Relaxed structures from a DFT study of an adlayer of HCOO on Ir(111)

They can include metastable forms and reference structures, such as a clean host or a free molecule. Learned potentials proposed many of the starting structures, and made any amorphous part.

A slab (C12H12Ir96O24), relaxed in rev-vdW-DF2 with the first 64 atoms held:
144
Lattice="10.9144 0 0 -5.4572 9.4522 0 0 0 27.5" pbc="T T F"
Ir 1.364 0.788 6
Ir 4.093 0.788 6
Ir 6.822 0.788 6
Ir 9.55 0.788 6
Ir 0 3.151 6
Ir 2.729 3.151 6
Ir 5.457 3.151 6
Ir 8.186 3.151 6
Ir -1.364 5.514 6
Ir 1.364 5.514 6
Ir 4.093 5.514 6
Ir 6.822 5.514 6
Ir -2.729 7.877 6
Ir 0 7.877 6
Ir 2.729 7.877 6
Ir 5.457 7.877 6
Ir 0 0 8.228
Ir 2.729 0 8.228
Ir 5.457 0 8.228
Ir 8.186 0 8.228
Ir -1.364 2.363 8.228
Ir 1.364 2.363 8.228
Ir 4.093 2.363 8.228
Ir 6.822 2.363 8.228
Ir -2.729 4.726 8.228
Ir 0 4.726 8.228
Ir 2.729 4.726 8.228
Ir 5.457 4.726 8.228
Ir -4.093 7.089 8.228
Ir -1.364 7.089 8.228
Ir 1.364 7.089 8.228
Ir 4.093 7.089 8.228
Ir 0 1.575 10.456
Ir 2.729 1.575 10.456
Ir 5.457 1.575 10.456
Ir 8.186 1.575 10.456
Ir -1.364 3.938 10.456
Ir 1.364 3.938 10.456
Ir 4.093 3.938 10.456
Ir 6.822 3.938 10.456
Ir -2.729 6.301 10.456
Ir 0 6.301 10.456
Ir 2.729 6.301 10.456
Ir 5.457 6.301 10.456
Ir -4.093 8.665 10.456
Ir -1.364 8.665 10.456
Ir 1.364 8.665 10.456
Ir 4.093 8.665 10.456
Ir 1.364 0.788 12.684
Ir 4.093 0.788 12.684
Ir 6.822 0.788 12.684
Ir 9.55 0.788 12.684
Ir 0 3.151 12.684
Ir 2.729 3.151 12.684
Ir 5.457 3.151 12.684
Ir 8.186 3.151 12.684
Ir -1.364 5.514 12.684
Ir 1.364 5.514 12.684
Ir 4.093 5.514 12.684
Ir 6.822 5.514 12.684
Ir -2.729 7.877 12.684
Ir 0 7.877 12.684
Ir 2.729 7.877 12.684
Ir 5.457 7.877 12.684
Ir -1.343 2.35 14.949
Ir 4.087 2.346 14.905
Ir 6.842 2.377 14.887
Ir -2.708 4.722 14.947
Ir 2.72 4.71 14.918
Ir 5.467 4.747 14.889
Ir -1.359 7.053 14.935
Ir 1.351 7.071 14.921
Ir 4.095 7.113 14.911
Ir -2.742 9.438 14.941
Ir 0 9.449 14.882
Ir 2.734 9.442 14.926
Ir 1.376 2.353 14.95
Ir 0.01 4.702 14.955
Ir -4.085 7.088 14.95
Ir -5.449 9.447 14.962
Ir 5.51 1.571 17.019
Ir 4.136 3.924 17.024
Ir 2.743 6.306 17.04
Ir -1.342 8.637 17.036
Ir 0.015 1.568 17.129
Ir 2.808 1.562 17.129
Ir 8.188 1.577 17.072
Ir -1.375 3.909 17.149
Ir 1.427 3.925 17.131
Ir 6.811 3.967 17.066
Ir -2.735 6.279 17.147
Ir 0.033 6.261 17.131
Ir 5.419 6.333 17.078
Ir 1.341 8.643 17.061
Ir -4.061 8.656 17.138
Ir 4.054 8.696 17.152
O 3.12 1.541 19.08
O 0.394 1.601 19.086
O 5.725 1.603 19.051
O 7.975 1.571 19.125
O -1.128 3.855 19.142
O 1.695 3.91 19.065
O 4.286 3.856 19.054
O 6.527 4.067 19.119
O -2.515 6.225 19.14
O 0.187 6.179 19.093
O 2.827 6.281 19.067
O 5.075 6.357 19.117
O -1.241 8.644 19.054
O -3.938 8.652 19.084
O 1.012 8.652 19.089
O 4.185 8.823 19.182
C -0.135 8.72 19.644
C 6.834 1.574 19.662
C 5.384 3.95 19.663
C 3.933 6.258 19.668
H 6.593 6.372 20.116
C -3.253 6.194 20.243
C -0.182 1.521 20.26
H 9.644 1.479 20.291
H 8.052 3.74 20.254
C -1.775 3.778 20.295
H 2.443 8.523 20.278
C 3.527 8.655 20.328
C 3.213 1.632 20.4
C 1.643 4.051 20.392
C 0.09 6.317 20.424
C -3.937 8.658 20.429
H -0.175 8.844 20.736
H 6.786 1.561 20.765
H 5.337 3.934 20.765
H 0.609 3.957 20.799
H -0.917 6.071 20.823
H 3.894 6.16 20.763
H 5.956 8.521 20.846
H 2.188 1.663 20.869
O 4.219 1.667 21.08
O 2.607 4.203 21.113
O 0.995 6.697 21.14
O -2.953 8.777 21.121
O 0.493 1.509 21.285
O -2.75 5.985 21.335
O -1.161 3.744 21.351
O 4.135 8.615 21.389

A slab (C12H12Ir96O24), relaxed in rev-vdW-DF2 with the first 64 atoms held:
144
Lattice="10.9144 0 0 -5.4572 9.4522 0 0 0 27.5" pbc="T T F"
Ir 1.364 0.788 6
Ir 4.093 0.788 6
Ir 6.822 0.788 6
Ir 9.55 0.788 6
Ir 0 3.151 6
Ir 2.729 3.151 6
Ir 5.457 3.151 6
Ir 8.186 3.151 6
Ir -1.364 5.514 6
Ir 1.364 5.514 6
Ir 4.093 5.514 6
Ir 6.822 5.514 6
Ir -2.729 7.877 6
Ir 0 7.877 6
Ir 2.729 7.877 6
Ir 5.457 7.877 6
Ir 0 0 8.228
Ir 2.729 0 8.228
Ir 5.457 0 8.228
Ir 8.186 0 8.228
Ir -1.364 2.363 8.228
Ir 1.364 2.363 8.228
Ir 4.093 2.363 8.228
Ir 6.822 2.363 8.228
Ir -2.729 4.726 8.228
Ir 0 4.726 8.228
Ir 2.729 4.726 8.228
Ir 5.457 4.726 8.228
Ir -4.093 7.089 8.228
Ir -1.364 7.089 8.228
Ir 1.364 7.089 8.228
Ir 4.093 7.089 8.228
Ir 0 1.575 10.456
Ir 2.729 1.575 10.456
Ir 5.457 1.575 10.456
Ir 8.186 1.575 10.456
Ir -1.364 3.938 10.456
Ir 1.364 3.938 10.456
Ir 4.093 3.938 10.456
Ir 6.822 3.938 10.456
Ir -2.729 6.301 10.456
Ir 0 6.301 10.456
Ir 2.729 6.301 10.456
Ir 5.457 6.301 10.456
Ir -4.093 8.665 10.456
Ir -1.364 8.665 10.456
Ir 1.364 8.665 10.456
Ir 4.093 8.665 10.456
Ir 1.364 0.788 12.684
Ir 4.093 0.788 12.684
Ir 6.822 0.788 12.684
Ir 9.55 0.788 12.684
Ir 0 3.151 12.684
Ir 2.729 3.151 12.684
Ir 5.457 3.151 12.684
Ir 8.186 3.151 12.684
Ir -1.364 5.514 12.684
Ir 1.364 5.514 12.684
Ir 4.093 5.514 12.684
Ir 6.822 5.514 12.684
Ir -2.729 7.877 12.684
Ir 0 7.877 12.684
Ir 2.729 7.877 12.684
Ir 5.457 7.877 12.684
Ir 2.726 0.004 14.94
Ir -1.339 2.344 14.925
Ir 4.083 2.355 14.917
Ir 6.833 2.372 14.873
Ir 0.014 4.707 14.945
Ir 2.72 4.727 14.939
Ir 8.184 4.716 14.888
Ir 5.449 4.759 14.907
Ir -4.097 7.106 14.936
Ir -1.355 7.073 14.917
Ir 1.375 7.059 14.933
Ir 0.009 9.444 14.877
Ir 2.753 9.437 14.926
Ir 1.375 2.35 14.972
Ir 4.097 7.095 14.971
Ir -5.445 9.448 14.984
Ir 5.501 1.56 17.01
Ir 8.182 1.576 17.043
Ir 4.113 3.932 17.041
Ir 6.787 3.938 17.034
Ir -2.708 6.267 17.038
Ir -1.323 8.647 17.04
Ir 1.364 8.631 17.041
Ir 2.792 1.575 17.149
Ir -1.383 3.927 17.066
Ir 1.369 3.926 17.137
Ir 2.737 6.299 17.139
Ir 5.475 6.337 17.131
Ir -4.052 8.668 17.135
Ir -0.011 1.587 17.167
Ir -0.01 6.272 17.158
Ir 4.069 8.691 17.192
O 5.732 1.56 19.024
O -2.762 5.992 19.04
O 1.159 8.581 19.047
O -1.092 8.779 19.044
O 2.955 1.554 19.133
O 7.98 1.643 19.056
O 1.677 3.911 19.073
O 4.257 3.922 19.055
O 6.52 3.929 19.08
O -1.702 4.002 19.085
O 5.512 6.246 19.11
O 2.902 6.301 19.081
O -3.741 8.421 19.058
O 0.173 1.533 19.174
O 0.053 6.151 19.212
O 4.053 8.746 19.252
C 6.853 1.652 19.619
C 5.367 3.97 19.643
C -2.353 4.948 19.624
C 0.038 8.773 19.613
C -0.458 1.768 20.311
H 9.483 2.257 20.256
C 1.093 3.936 20.268
H 0.002 3.994 20.268
C -3.588 8.831 20.315
C 2.771 6.236 20.4
C -0.504 6.508 20.374
C 5.862 6.584 20.366
H -1.467 7.043 20.373
C 3.179 1.725 20.451
C 3.654 8.882 20.508
H 1.148 0.154 20.639
H 5.535 7.588 20.642
H 6.823 1.715 20.716
H 5.342 3.98 20.74
H -2.534 4.894 20.708
H 0.047 8.91 20.706
H 1.732 6.342 20.77
O 4.238 1.742 21.035
H 2.224 1.805 21
O 2.588 9.189 21.003
O 6.462 5.867 21.135
O -2.792 8.342 21.092
O 3.691 6.1 21.18
H 4.5 8.681 21.201
O 1.77 3.879 21.274
O 0.047 1.441 21.381
O 0.052 6.257 21.435
